Relaxed structures from a DFT study of Cl substituting for Si at the Σ5 (210)[001] symmetric tilt grain boundary in fluorite NiSi2

They can include metastable forms and reference structures, such as a clean host or a free molecule. Learned potentials proposed many of the starting structures, and made any amorphous part.

A periodic cell (1 Cl, 84 Ni and 167 Si atoms), relaxed in r2SCAN with the first 42 atoms held:
252
Lattice="10.7722 0 0 5.3861 12.0437 0 0 0 25.7388" pbc="T T T"
Si 12.147 4.046 0.102
Si 4.014 4.057 0.12
Ni 2.696 5.966 0.09
Si 9.455 10.068 0.102
Si 12.093 10.079 0.12
Ni 10.775 11.988 0.09
Si 9.263 4.115 0.163
Si 6.57 10.136 0.163
Si 6.797 3.93 0.279
Si 14.876 9.952 0.279
Ni 10.621 0.058 0.409
Ni 7.928 6.08 0.409
Si 1.195 1.73 1.262
Si 4.316 1.717 1.298
Si 9.155 1.817 1.287
Si 12.395 7.739 1.298
Si 6.462 7.84 1.287
Si 9.274 7.751 1.262
Ni 6.696 1.787 1.36
Ni 4.003 7.809 1.36
Ni 10.716 3.628 1.915
Ni 8.023 9.65 1.915
Ni 5.268 3.761 1.99
Ni 13.347 9.783 1.99
Si 3.988 5.501 23.761
Si 6.817 5.533 23.784
Si 9.336 5.643 23.813
Si 12.13 5.596 23.805
Si 12.068 11.523 23.761
Si 9.437 11.618 23.805
Si 14.896 11.555 23.784
Si 6.643 11.665 23.813
Ni 5.478 3.757 24.126
Ni 10.667 3.772 24.136
Ni 7.974 9.794 24.136
Ni 13.557 9.779 24.126
Si 9.615 1.795 24.716
Si 6.922 7.817 24.716
Si 6.573 1.77 24.83
Si 3.88 7.792 24.83
Si 2.765 2.062 25.245
Si 10.844 8.084 25.245
Si 12.138 5.439 2.317
Si 3.981 5.64 2.294
Si 9.447 11.463 2.301
Si 12.059 11.658 2.277
Si 6.711 5.48 2.418
Si 9.37 5.469 2.36
Si 6.674 11.49 2.351
Si 14.796 11.492 2.418
Ni 2.703 1.204 3.006
Ni 10.778 7.225 3.003
Ni 8.14 1.209 3.206
Ni 5.448 7.243 3.223
Si 6.714 2.99 3.591
Si 12.12 3.02 3.618
Si 9.417 9.022 3.642
Si 14.784 9.014 3.603
Si 4.005 3.026 3.689
Si 9.419 3.031 3.697
Si 6.753 9.039 3.731
Si 12.088 9.039 3.689
Ni 10.741 10.874 4.126
Ni 8.087 4.847 4.192
Ni 2.658 4.863 4.164
Ni 5.4 10.859 4.198
Si 1.376 0.578 4.796
Si 4.036 0.596 4.814
Si 9.456 6.613 4.825
Si 12.094 6.63 4.829
Si 6.725 0.566 4.86
Si 9.449 0.577 4.884
Si 4.024 6.607 4.883
Si 6.755 6.599 4.906
Ni 10.798 2.408 5.403
Ni 5.386 2.368 5.464
Ni 8.132 8.397 5.492
Ni 13.436 8.403 5.495
Si 4.042 4.205 5.98
Si 6.721 4.191 5.983
Si 9.439 4.214 6
Si 12.127 4.222 6.024
Si 6.755 10.21 6.007
Si 9.464 10.227 5.987
Si 12.098 10.244 5.984
Si 14.81 10.203 5.99
Ni 10.773 6.012 6.622
Ni 8.123 11.985 6.608
Ni 5.366 5.961 6.677
Ni 13.462 11.994 6.661
Si 1.367 1.7 7.053
Si 9.421 1.786 7.184
Si 6.738 7.751 7.238
Si 4.084 1.756 7.281
Si 6.732 1.755 7.272
Si 4.028 7.767 7.281
Si 9.454 7.796 7.265
Si 12.133 7.781 7.315
Ni 2.761 3.604 7.734
Ni 8.07 3.596 7.74
Ni 5.398 9.564 7.741
Ni 10.786 9.639 7.782
Si 9.455 5.375 8.431
Si 12.119 5.41 8.441
Si 14.802 11.315 8.439
Si 6.743 11.354 8.399
Si 4.07 5.344 8.536
Si 6.736 5.359 8.463
Si 9.416 11.424 8.459
Si 12.162 11.376 8.5
Ni 10.717 1.06 8.868
Ni 8.088 7.163 9.017
Ni 5.433 1.127 9.101
Ni 13.497 7.171 9.102
Cl 1.66 2.459 9.423
Si 9.439 2.95 9.531
Si 6.744 8.965 9.549
Si 6.822 2.96 9.639
Si 9.404 9.02 9.565
Si 4.086 8.973 9.65
Si 12.117 9.01 9.655
Si 4.214 3 9.756
Ni 5.494 4.763 10.304
Ni 10.744 4.859 10.259
Ni 8.047 10.81 10.268
Ni 13.513 10.754 10.274
Si 9.508 0.478 10.787
Si 4.142 0.484 10.931
Si 6.85 6.452 10.94
Si 9.313 6.532 10.942
Si 12.172 6.548 10.903
Si 6.738 0.422 10.962
Si 4.026 6.449 10.959
Si 1.12 0.397 11.231
Ni 8.184 2.255 11.3
Ni 5.484 8.269 11.289
Ni 10.667 8.308 11.265
Ni 2.65 2.199 11.357
Si 9.275 4.236 11.854
Si 6.564 10.184 11.914
Si 12.255 4.263 11.989
Si 9.55 10.271 11.985
Si 5.353 3.974 12.401
Si 13.412 9.995 12.384
Ni 5.409 0.041 13.011
Si 4.109 1.958 13.025
Si 6.719 1.97 13
Ni 13.459 6.083 13.003
Si 4.018 7.993 12.997
Si 12.152 7.999 12.987
Si 9.609 1.863 13.053
Si 6.887 7.909 13.069
Si 1.26 2.089 13.192
Si 9.381 8.095 13.171
Ni 8.246 5.989 13.375
Ni 5.605 11.92 13.505
Si 9.727 4.187 14.163
Si 3.774 4.299 14.172
Si 6.913 4.288 14.165
Si 7.043 10.165 14.225
Si 11.868 10.312 14.19
Si 14.956 10.278 14.18
Ni 12.172 4.232 14.266
Ni 9.476 10.237 14.253
Ni 8.16 2.39 14.805
Ni 5.441 8.379 14.825
Ni 2.836 2.257 14.873
Ni 10.915 8.275 14.874
Si 4.106 0.366 15.186
Si 6.734 0.573 15.198
Si 12.183 6.396 15.185
Si 4.024 6.574 15.2
Si 9.5 0.536 15.268
Si 6.796 6.552 15.268
Si 9.465 6.563 15.331
Si 1.411 0.545 15.377
Ni 5.39 4.793 15.905
Ni 13.461 10.826 15.913
Ni 10.715 4.792 16.117
Ni 8.047 10.801 16.14
Si 1.38 3.018 16.483
Si 6.755 3.001 16.532
Si 4.052 9.026 16.541
Si 9.471 9.025 16.493
Si 4.087 2.983 16.582
Si 9.419 2.994 16.626
Si 6.719 9.013 16.629
Si 12.163 9.005 16.585
Ni 5.436 1.143 17.029
Ni 13.512 7.167 17.035
Ni 10.767 1.177 17.111
Ni 8.072 7.195 17.094
Si 4.065 5.403 17.714
Si 6.709 5.424 17.72
Si 12.141 11.424 17.723
Si 14.789 11.451 17.723
Si 9.399 5.432 17.79
Si 12.137 5.433 17.765
Si 6.71 11.454 17.795
Si 9.46 11.451 17.778
Ni 2.714 3.63 18.368
Ni 8.027 3.632 18.386
Ni 10.801 9.642 18.379
Ni 5.334 9.656 18.387
Si 1.35 1.834 18.893
Si 4.066 1.798 18.868
Si 6.714 1.792 18.884
Si 9.41 1.817 18.899
Si 4.022 7.812 18.885
Si 6.716 7.834 18.894
Si 9.428 7.849 18.887
Si 12.146 7.811 18.875
Ni 8.067 0.024 19.523
Ni 5.375 6.043 19.519
Ni 2.707 0.053 19.556
Ni 10.781 6.07 19.555
Si 6.709 4.259 20.149
Si 9.417 4.281 20.13
Si 6.727 10.307 20.13
Si 14.788 10.282 20.15
Si 4.028 4.247 20.17
Si 12.124 4.261 20.156
Si 9.432 10.283 20.158
Si 12.112 10.268 20.176
Ni 10.752 2.45 20.646
Ni 8.058 8.471 20.639
Ni 5.378 2.416 20.652
Ni 13.461 8.436 20.655
Si 6.729 0.639 21.317
Si 1.353 0.698 21.343
Si 9.407 0.66 21.308
Si 4.039 6.659 21.316
Si 6.713 6.68 21.306
Si 9.431 6.718 21.342
Si 4.013 0.673 21.38
Si 12.09 6.694 21.377
Ni 8.075 4.924 21.908
Ni 5.383 10.946 21.907
Ni 2.68 4.9 21.953
Ni 10.76 10.921 21.955
Si 6.747 3.056 22.432
Si 9.397 3.096 22.417
Si 6.705 9.117 22.416
Si 14.828 9.077 22.433
Si 4.043 3.048 22.515
Si 12.082 3.086 22.518
Si 9.389 9.106 22.515
Si 12.123 9.069 22.515
Ni 2.656 1.309 23.14
Ni 8.071 1.267 23.114
Ni 5.379 7.289 23.114
Ni 10.735 7.331 23.139

A periodic cell (1 Cl, 84 Ni and 167 Si atoms), relaxed in r2SCAN with the first 42 atoms held:
252
Lattice="10.7722 0 0 5.3861 12.0437 0 0 0 25.7388" pbc="T T T"
Si 12.147 4.046 0.102
Si 4.014 4.057 0.12
Ni 2.696 5.966 0.09
Si 9.455 10.068 0.102
Si 12.093 10.079 0.12
Ni 10.775 11.988 0.09
Si 9.263 4.115 0.163
Si 6.57 10.136 0.163
Si 6.797 3.93 0.279
Si 14.876 9.952 0.279
Ni 10.621 0.058 0.409
Ni 7.928 6.08 0.409
Si 1.195 1.73 1.262
Si 4.316 1.717 1.298
Si 9.155 1.817 1.287
Si 12.395 7.739 1.298
Si 6.462 7.84 1.287
Si 9.274 7.751 1.262
Ni 6.696 1.787 1.36
Ni 4.003 7.809 1.36
Ni 10.716 3.628 1.915
Ni 8.023 9.65 1.915
Ni 5.268 3.761 1.99
Ni 13.347 9.783 1.99
Si 3.988 5.501 23.761
Si 6.817 5.533 23.784
Si 9.336 5.643 23.813
Si 12.13 5.596 23.805
Si 12.068 11.523 23.761
Si 9.437 11.618 23.805
Si 14.896 11.555 23.784
Si 6.643 11.665 23.813
Ni 5.478 3.757 24.126
Ni 10.667 3.772 24.136
Ni 7.974 9.794 24.136
Ni 13.557 9.779 24.126
Si 9.615 1.795 24.716
Si 6.922 7.817 24.716
Si 6.573 1.77 24.83
Si 3.88 7.792 24.83
Si 2.765 2.062 25.245
Si 10.844 8.084 25.245
Si 12.139 5.447 2.308
Si 3.988 5.645 2.289
Si 9.449 11.466 2.297
Si 12.064 11.664 2.282
Si 6.718 5.478 2.418
Si 9.373 5.474 2.357
Si 6.68 11.496 2.352
Si 14.799 11.496 2.42
Ni 2.705 1.211 3.008
Ni 10.778 7.235 3.015
Ni 8.15 1.224 3.207
Ni 5.461 7.244 3.219
Si 1.355 3.024 3.626
Si 6.719 3.002 3.587
Si 9.417 9.032 3.648
Si 14.798 9.018 3.592
Si 4.004 3.04 3.684
Si 9.444 3.03 3.717
Si 6.761 9.04 3.737
Si 12.092 9.051 3.691
Ni 2.664 4.883 4.149
Ni 10.738 10.893 4.138
Ni 8.097 4.85 4.194
Ni 5.412 10.864 4.192
Si 1.383 0.595 4.821
Si 4.031 0.617 4.819
Si 6.722 0.597 4.848
Si 9.461 6.617 4.833
Si 12.104 6.641 4.83
Si 9.477 0.594 4.871
Si 4.05 6.616 4.882
Si 6.769 6.612 4.905
Ni 5.375 2.402 5.47
Ni 10.844 2.409 5.452
Ni 8.137 8.404 5.511
Ni 13.47 8.41 5.484
Si 4.042 4.246 5.983
Si 6.74 4.207 5.987
Si 9.458 4.214 5.993
Si 12.148 4.241 5.993
Si 6.755 10.227 6.007
Si 9.452 10.25 5.985
Si 12.118 10.249 5.965
Si 14.833 10.215 5.991
Ni 10.789 6.004 6.643
Ni 8.101 12.021 6.623
Ni 13.478 12.011 6.623
Ni 5.402 5.993 6.69
Si 1.4 1.796 7.205
Si 6.746 1.773 7.239
Si 9.45 1.767 7.186
Si 4.044 1.792 7.256
Si 4.044 7.795 7.301
Si 6.769 7.778 7.285
Si 9.454 7.785 7.279
Si 12.149 7.786 7.269
Ni 8.112 3.585 7.741
Ni 10.797 9.619 7.743
Ni 2.717 3.632 7.759
Ni 5.417 9.607 7.785
Si 9.457 5.374 8.434
Si 12.129 5.397 8.447
Si 6.772 11.386 8.415
Si 9.453 11.402 8.401
Si 12.134 11.409 8.4
Si 14.826 11.382 8.416
Si 4.071 5.388 8.505
Si 6.757 5.359 8.469
Ni 10.815 1.144 8.93
Ni 5.39 1.149 9.025
Ni 8.124 7.144 9.097
Ni 13.47 7.159 9.1
Si 9.467 2.935 9.523
Si 1.361 2.988 9.551
Si 4.072 3.024 9.598
Si 6.732 3.005 9.582
Si 6.757 8.965 9.592
Si 9.473 8.988 9.567
Si 12.145 9.003 9.564
Si 4.06 9.003 9.682
Ni 10.788 4.765 10.248
Ni 8.144 10.762 10.206
Ni 13.45 10.803 10.154
Ni 5.423 4.779 10.264
Si 9.47 0.509 10.743
Si 1.385 0.558 10.728
Si 4.084 0.546 10.841
Si 6.738 0.526 10.827
Si 6.807 6.459 10.937
Si 12.19 6.55 10.943
Si 4.039 6.5 10.981
Si 9.426 6.572 10.954
Ni 2.688 2.315 11.23
Ni 8.101 2.304 11.213
Ni 5.461 8.336 11.321
Ni 10.794 8.394 11.336
Si 9.203 4.23 11.807
Si 12.305 4.234 11.948
Si 12.178 10.244 11.932
Si 6.533 10.337 11.857
Si 9.506 10.289 11.999
Si 5.317 3.957 12.361
Ni 10.908 0.312 12.554
Ni 10.816 12.037 12.832
Si 4.115 1.934 12.988
Si 6.714 1.956 12.979
Si 9.515 2.092 12.975
Ni 2.707 5.988 12.954
Si 6.886 7.782 13.048
Si 3.976 8.016 13.054
Si 12.348 8.071 13.097
Si 1.409 2.088 13.15
Ni 8.328 5.892 13.221
Si 9.327 8.106 13.183
Cl 14.871 11.15 13.764
Si 6.89 4.274 14.131
Si 7.262 9.978 14.069
Si 9.748 4.194 14.153
Ni 12.147 4.173 14.22
Si 3.79 4.273 14.18
Ni 9.525 10.246 14.286
Si 11.824 10.3 14.337
Ni 8.126 2.382 14.801
Ni 5.498 8.257 14.813
Ni 2.893 2.246 14.876
Ni 10.894 8.223 14.853
Si 4.108 0.343 15.206
Si 1.373 0.548 15.244
Si 12.19 6.352 15.164
Si 6.832 6.494 15.25
Si 4.007 6.564 15.162
Si 6.705 0.568 15.255
Si 9.448 6.534 15.309
Si 9.275 0.543 15.44
Ni 5.384 4.788 15.897
Ni 10.716 4.769 16.106
Ni 7.978 10.804 16.058
Ni 13.282 10.806 16.084
Si 1.383 2.978 16.457
Si 6.728 2.995 16.539
Si 4.038 9.02 16.466
Si 9.445 9.022 16.481
Si 4.076 2.994 16.608
Si 9.402 2.999 16.625
Si 12.107 8.942 16.624
Si 6.676 8.996 16.597
Ni 10.75 1.141 17.049
Ni 13.495 7.128 17.026
Ni 5.395 1.148 17.064
Ni 8.076 7.175 17.081
Si 4.051 5.386 17.712
Si 6.695 5.419 17.72
Si 14.764 11.388 17.719
Si 9.403 5.415 17.79
Si 12.122 5.413 17.766
Si 6.689 11.426 17.768
Si 9.4 11.428 17.752
Si 12.044 11.409 17.828
Ni 2.684 3.61 18.373
Ni 8.015 3.623 18.382
Ni 5.335 9.631 18.392
Ni 10.713 9.609 18.409
Si 4.004 7.809 18.849
Si 1.327 1.803 18.864
Si 4.035 1.787 18.889
Si 6.706 1.779 18.895
Si 9.401 1.793 18.876
Si 6.707 7.818 18.882
Si 9.386 7.815 18.904
Si 12.123 7.795 18.875
Ni 2.682 0.031 19.546
Ni 8.068 0.015 19.538
Ni 5.358 6.032 19.515
Ni 10.769 6.053 19.561
Si 6.7 4.252 20.147
Si 9.406 4.265 20.129
Si 6.707 10.286 20.128
Si 4.015 4.234 20.166
Si 12.112 4.248 20.16
Si 9.39 10.263 20.181
Si 12.085 10.255 20.169
Si 14.788 10.264 20.151
Ni 10.741 2.429 20.629
Ni 13.446 8.429 20.643
Ni 5.371 2.407 20.656
Ni 8.025 8.443 20.657
Si 6.728 0.636 21.329
Si 9.4 0.646 21.316
Si 1.343 0.684 21.34
Si 4.03 6.657 21.307
Si 6.691 6.661 21.309
Si 9.421 6.707 21.346
Si 4 0.662 21.367
Si 12.084 6.685 21.376
Ni 8.069 4.913 21.909
Ni 5.379 10.935 21.915
Ni 2.677 4.894 21.954
Ni 10.754 10.917 21.953
Si 6.742 3.047 22.435
Si 9.395 3.086 22.414
Si 6.691 9.108 22.425
Si 14.817 9.068 22.428
Si 4.041 3.046 22.518
Si 12.076 3.078 22.509
Si 9.379 9.098 22.515
Si 12.12 9.065 22.515
Ni 2.653 1.306 23.135
Ni 8.07 1.265 23.124
Ni 5.368 7.283 23.119
Ni 10.733 7.329 23.139

A periodic cell (84 Ni and 168 Si atoms), relaxed in r2SCAN with the first 42 atoms held:
252
Lattice="10.7722 0 0 5.3861 12.0437 0 0 0 25.7388" pbc="T T T"
Si 12.147 4.046 0.102
Si 4.014 4.057 0.12
Ni 2.696 5.966 0.09
Si 9.455 10.068 0.102
Si 12.093 10.079 0.12
Ni 10.775 11.988 0.09
Si 9.263 4.115 0.163
Si 6.57 10.136 0.163
Si 6.797 3.93 0.279
Si 14.876 9.952 0.279
Ni 10.621 0.058 0.409
Ni 7.928 6.08 0.409
Si 1.195 1.73 1.262
Si 4.316 1.717 1.298
Si 9.155 1.817 1.287
Si 12.395 7.739 1.298
Si 6.462 7.84 1.287
Si 9.274 7.751 1.262
Ni 6.696 1.787 1.36
Ni 4.003 7.809 1.36
Ni 10.716 3.628 1.915
Ni 8.023 9.65 1.915
Ni 5.268 3.761 1.99
Ni 13.347 9.783 1.99
Si 3.988 5.501 23.761
Si 6.817 5.533 23.784
Si 9.336 5.643 23.813
Si 12.13 5.596 23.805
Si 12.068 11.523 23.761
Si 9.437 11.618 23.805
Si 14.896 11.555 23.784
Si 6.643 11.665 23.813
Ni 5.478 3.757 24.126
Ni 10.667 3.772 24.136
Ni 7.974 9.794 24.136
Ni 13.557 9.779 24.126
Si 9.615 1.795 24.716
Si 6.922 7.817 24.716
Si 6.573 1.77 24.83
Si 3.88 7.792 24.83
Si 2.765 2.062 25.245
Si 10.844 8.084 25.245
Si 12.138 5.446 2.308
Si 3.983 5.641 2.291
Si 9.443 11.468 2.301
Si 12.06 11.663 2.288
Si 6.719 5.474 2.422
Si 9.369 5.473 2.356
Si 6.678 11.495 2.357
Si 14.797 11.495 2.423
Ni 2.698 1.21 3.015
Ni 10.774 7.232 3.015
Ni 8.15 1.222 3.211
Ni 5.457 7.238 3.221
Si 6.713 2.996 3.595
Si 12.113 3.012 3.647
Si 9.413 9.03 3.649
Si 14.794 9.015 3.594
Si 4.004 3.035 3.689
Si 9.45 3.018 3.734
Si 6.755 9.039 3.736
Si 12.083 9.052 3.686
Ni 10.728 10.892 4.141
Ni 8.099 4.841 4.194
Ni 2.657 4.872 4.15
Ni 5.408 10.862 4.196
Si 1.38 0.587 4.835
Si 4.018 0.611 4.834
Si 9.454 6.61 4.834
Si 12.098 6.631 4.828
Si 6.717 0.592 4.854
Si 9.464 0.586 4.886
Si 4.038 6.607 4.882
Si 6.765 6.599 4.905
Ni 5.369 2.392 5.48
Ni 10.834 2.382 5.5
Ni 8.128 8.4 5.508
Ni 13.454 8.409 5.477
Si 4.023 4.225 5.995
Si 6.741 4.192 5.993
Si 9.448 4.201 6.004
Si 12.142 4.227 6
Si 6.748 10.223 6.011
Si 9.442 10.246 5.99
Si 12.101 10.244 5.973
Si 14.818 10.212 5.992
Ni 10.782 5.991 6.638
Ni 8.091 12.014 6.646
Ni 13.461 12.002 6.632
Ni 5.393 5.971 6.684
Si 9.442 1.736 7.245
Si 1.369 1.759 7.275
Si 4.041 1.782 7.276
Si 6.73 1.764 7.261
Si 4.04 7.78 7.277
Si 6.751 7.762 7.271
Si 9.443 7.771 7.273
Si 12.137 7.777 7.26
Ni 2.696 3.608 7.777
Ni 8.107 3.573 7.753
Ni 5.4 9.597 7.769
Ni 10.777 9.615 7.758
Si 9.449 5.364 8.433
Si 12.118 5.383 8.441
Si 6.747 11.381 8.434
Si 9.423 11.393 8.435
Si 12.131 11.395 8.421
Si 14.803 11.367 8.435
Si 4.075 5.348 8.506
Si 6.739 5.33 8.478
Ni 10.772 1.104 9.047
Ni 5.38 1.132 9.059
Ni 8.101 7.12 9.073
Ni 13.482 7.135 9.066
Si 9.457 2.94 9.542
Si 12.149 8.976 9.548
Si 4.021 2.975 9.644
Si 6.774 2.954 9.624
Si 12.101 2.977 9.564
Si 6.743 8.935 9.56
Si 9.423 8.98 9.563
Si 4.058 8.975 9.662
Ni 8.081 10.755 10.246
Ni 13.452 10.766 10.176
Ni 5.422 4.707 10.269
Ni 10.777 4.782 10.253
Si 6.746 0.518 10.84
Si 1.257 0.477 10.903
Si 4.054 0.533 10.857
Si 4.039 6.453 10.938
Si 12.189 6.546 10.903
Si 9.5 0.318 10.992
Si 6.811 6.407 10.969
Si 9.384 6.558 10.951
Ni 8.19 2.248 11.263
Ni 2.584 2.252 11.268
Ni 5.459 8.274 11.287
Ni 10.773 8.377 11.283
Si 9.245 4.222 11.849
Si 12.145 10.216 11.907
Si 6.475 10.26 11.861
Si 12.256 4.242 11.973
Si 9.498 10.271 11.987
Si 5.301 3.947 12.378
Ni 10.8 12.033 12.84
Ni 13.471 6.046 12.926
Si 4.084 1.928 12.989
Si 9.583 1.905 13.031
Si 6.7 1.964 12.974
Si 6.891 7.931 13.043
Si 3.961 8.084 12.997
Si 12.237 7.999 13.055
Si 1.251 2.064 13.15
Ni 8.253 5.964 13.202
Si 9.356 8.103 13.151
Ni 5.416 11.927 13.299
Si 6.892 4.303 14.114
Si 14.864 10.22 14.1
Si 9.709 4.197 14.153
Ni 12.162 4.216 14.239
Si 3.752 4.285 14.17
Si 6.929 10.215 14.186
Ni 9.461 10.259 14.257
Si 11.844 10.311 14.266
Ni 2.805 2.219 14.847
Ni 8.135 2.405 14.783
Ni 5.486 8.373 14.824
Ni 10.891 8.265 14.86
Si 4.099 0.357 15.18
Si 9.47 0.543 15.233
Si 6.723 0.593 15.202
Si 12.183 6.379 15.179
Si 6.805 6.546 15.237
Si 4.025 6.593 15.154
Si 1.33 0.521 15.287
Si 9.439 6.55 15.287
Ni 5.375 4.795 15.875
Ni 13.451 10.822 15.862
Ni 10.702 4.788 16.092
Ni 7.999 10.813 16.095
Si 1.371 3.011 16.466
Si 6.739 3.012 16.519
Si 4.061 9.028 16.509
Si 9.443 9.038 16.475
Si 4.061 2.978 16.556
Si 9.401 2.991 16.606
Si 6.723 9.007 16.628
Si 12.149 8.994 16.586
Ni 5.425 1.15 17.022
Ni 13.509 7.169 17.019
Ni 10.749 1.172 17.076
Ni 8.075 7.177 17.076
Si 4.061 5.408 17.699
Si 6.695 5.421 17.704
Si 12.128 5.434 17.747
Si 12.134 11.421 17.701
Si 14.777 11.441 17.698
Si 9.428 11.455 17.749
Si 9.402 5.425 17.784
Si 6.698 11.46 17.782
Ni 2.706 3.633 18.353
Ni 8.02 3.63 18.373
Ni 10.777 9.649 18.363
Ni 5.326 9.656 18.375
Si 1.338 1.829 18.867
Si 4.056 1.8 18.858
Si 6.706 1.792 18.874
Si 9.403 1.812 18.882
Si 4.014 7.812 18.872
Si 6.714 7.831 18.881
Si 9.42 7.843 18.874
Si 12.138 7.816 18.865
Ni 8.06 0.018 19.503
Ni 2.698 0.054 19.546
Ni 5.37 6.043 19.512
Ni 10.783 6.07 19.549
Si 6.705 4.259 20.141
Si 9.413 4.282 20.119
Si 12.124 4.261 20.148
Si 6.718 10.307 20.119
Si 14.784 10.28 20.143
Si 4.021 4.248 20.16
Si 9.425 10.286 20.15
Si 12.098 10.267 20.163
Ni 5.372 2.417 20.645
Ni 10.748 2.448 20.63
Ni 13.452 8.437 20.647
Ni 8.053 8.47 20.63
Si 6.727 0.638 21.306
Si 1.35 0.697 21.337
Si 9.402 0.655 21.295
Si 4.035 6.661 21.308
Si 6.708 6.679 21.3
Si 9.43 6.719 21.336
Si 4.006 0.673 21.371
Si 12.088 6.692 21.374
Ni 8.075 4.924 21.901
Ni 5.381 10.945 21.904
Ni 2.68 4.899 21.951
Ni 10.757 10.922 21.951
Si 6.744 3.056 22.427
Si 9.397 3.096 22.411
Si 6.704 9.117 22.411
Si 14.823 9.078 22.427
Si 4.042 3.048 22.511
Si 12.079 3.084 22.509
Si 9.385 9.107 22.508
Si 12.121 9.07 22.512
Ni 2.655 1.309 23.138
Ni 8.07 1.267 23.107
Ni 5.377 7.289 23.111
Ni 10.733 7.331 23.137
